Relaxed surfaces of Bi2PTe3I3 (P31m)

Miller indices refer to the conventional cell with roughly a = 7.4 Å, c = 6.8 Å. A slab's termination, or an adsorbate's site, needn't be the most stable one. Unless it was free, the lattice is the bulk crystal's, which may come from another functional.

A (0001) slab (4 Bi, 6 I, 2 P and 6 Te atoms), relaxed in r2SCAN+rVV10 with the first 7 atoms held:
18
Lattice="7.3234 0 0 -3.6617 6.3422 0 0 0 25.259" pbc="T T F"
I 2.428 0 10.998
I -1.214 2.103 10.998
I 2.448 4.239 10.998
Te 5.101 0 14.261
Te 1.111 1.925 14.261
Te -2.551 4.418 14.261
P 0 0 15.549
Te 5.108 0 7.248
Te 1.107 1.918 7.248
Te -2.554 4.424 7.248
P 0 0 8.529
Bi 3.662 2.114 9.062
Bi 0 4.228 9.062
Bi 3.662 2.114 16.09
Bi 0 4.228 16.09
I 2.419 0 18.015
I -1.21 2.095 18.015
I 2.452 4.247 18.015

A (10-10) slab (6 Bi, 9 I, 3 P and 9 Te atoms), relaxed in r2SCAN+rVV10 with the first 9 atoms held:
27
Lattice="7.3234 0 0 0 7.0313 0 0 0 31.3726" pbc="T T F"
Bi 0 0.082 13.572
I 2.448 2.05 13.583
Te 4.773 5.314 13.762
I 6.09 2.05 15.686
Te 1.439 5.314 15.686
P 3.662 6.601 15.686
Te 4.773 5.314 17.611
Bi 0 0.082 17.8
I 2.448 2.05 17.789
I 6.106 1.849 7.049
Bi 3.74 7.029 7.404
Te 1.162 5.252 7.501
I 2.477 1.943 9.155
P 0.057 6.534 9.284
Te 5.109 5.28 9.37
Te 1.087 5.298 11.333
I 6.094 2.048 11.432
Bi 3.645 0.03 11.505
Bi 3.645 0.03 19.868
I 6.094 2.048 19.941
Te 1.087 5.298 20.04
Te 5.109 5.28 22.003
P 0.057 6.534 22.088
I 2.477 1.943 22.217
Te 1.162 5.252 23.871
Bi 3.74 7.029 23.969
I 6.106 1.849 24.324

A (10-12) slab (8 Bi, 12 I, 4 P and 12 Te atoms), relaxed in r2SCAN+rVV10 with the first 15 atoms held:
36
Lattice="7.3234 0 0 0 14.5029 0 0 0 29.0351" pbc="T T F"
Te 1.111 4.259 12.447
I 2.448 11.789 12.581
Bi 0 7.147 12.904
Te 5.101 2.576 13.38
I 6.09 9.95 13.6
Bi 3.662 5.298 13.929
Te 1.111 0.893 14.313
P 0 3.201 14.506
I 2.448 8.111 14.62
Te 4.773 13.215 15.521
I 6.109 6.242 15.655
Bi 3.662 1.6 15.979
Te 1.439 11.532 16.455
I 2.428 4.403 16.675
Bi 0 14.254 17.004
Te 5.083 13.371 7.288
Te 1.127 11.99 8.247
P 7.034 14.059 8.586
Te 4.758 9.85 9.404
Bi 3.521 12.919 9.817
I 2.592 1.179 10.274
Te 1.465 8.116 10.296
Bi 0.008 10.708 10.869
Te 4.768 6.432 11.222
I 6.372 13.909 11.167
P 3.693 8.743 11.431
Te 4.789 9.864 17.285
I 6.113 2.589 17.636
P 3.639 12.162 17.553
Te 1.026 7.721 18.467
I 2.48 0.645 18.698
Bi 7.241 10.404 19.103
Bi 3.447 8.579 19.671
I 6.14 13.358 19.736
I 2.606 11.142 20.732
I 6.118 9.423 21.718

A (2-1-12) slab (10 Bi, 15 I, 5 P and 15 Te atoms), relaxed in r2SCAN+rVV10 with the first 9 atoms held:
45
Lattice="10.1524 0 0 0 12.6845 0 0 0 25.7113" pbc="T T F"
Te 2.879 1.925 12.302
Te 2.879 10.76 12.302
P 4.572 0 12.461
Te 2.642 6.342 12.529
Bi 4.927 4.228 12.831
Bi 4.927 8.456 12.831
I 7.165 2.103 13.409
I 7.179 6.342 13.396
I 7.165 10.582 13.409
Te 8.273 1.874 7.355
Te 8.273 10.811 7.355
Te 8.041 6.342 7.485
P 9.836 0 7.913
I 2.437 6.342 7.919
Bi 0.221 4.105 7.954
Bi 0.221 8.58 7.954
I 2.441 2.133 8.091
I 2.441 10.551 8.091
Te 5.453 4.439 9.68
Te 5.453 8.245 9.68
P 7.177 6.342 9.854
Te 5.244 0 9.951
Bi 7.349 2.168 10.343
Bi 7.349 10.517 10.343
I 9.868 0 10.657
I 9.899 4.24 10.812
I 9.899 8.444 10.812
Te 0.09 0 14.822
Te 0.252 4.411 14.755
Te 0.252 8.274 14.755
P 1.935 6.342 15.044
Bi 2.267 2.091 15.462
Bi 2.267 10.594 15.462
I 4.547 0 15.795
I 4.531 4.279 15.869
I 4.531 8.406 15.869
Te 7.627 1.923 17.063
Te 7.627 10.762 17.063
P 9.224 0 17.198
Te 7.473 6.342 17.523
Bi 9.507 4.254 17.627
Bi 9.507 8.43 17.627
I 1.732 6.342 18.265
I 1.824 2.085 18.415
I 1.824 10.599 18.415
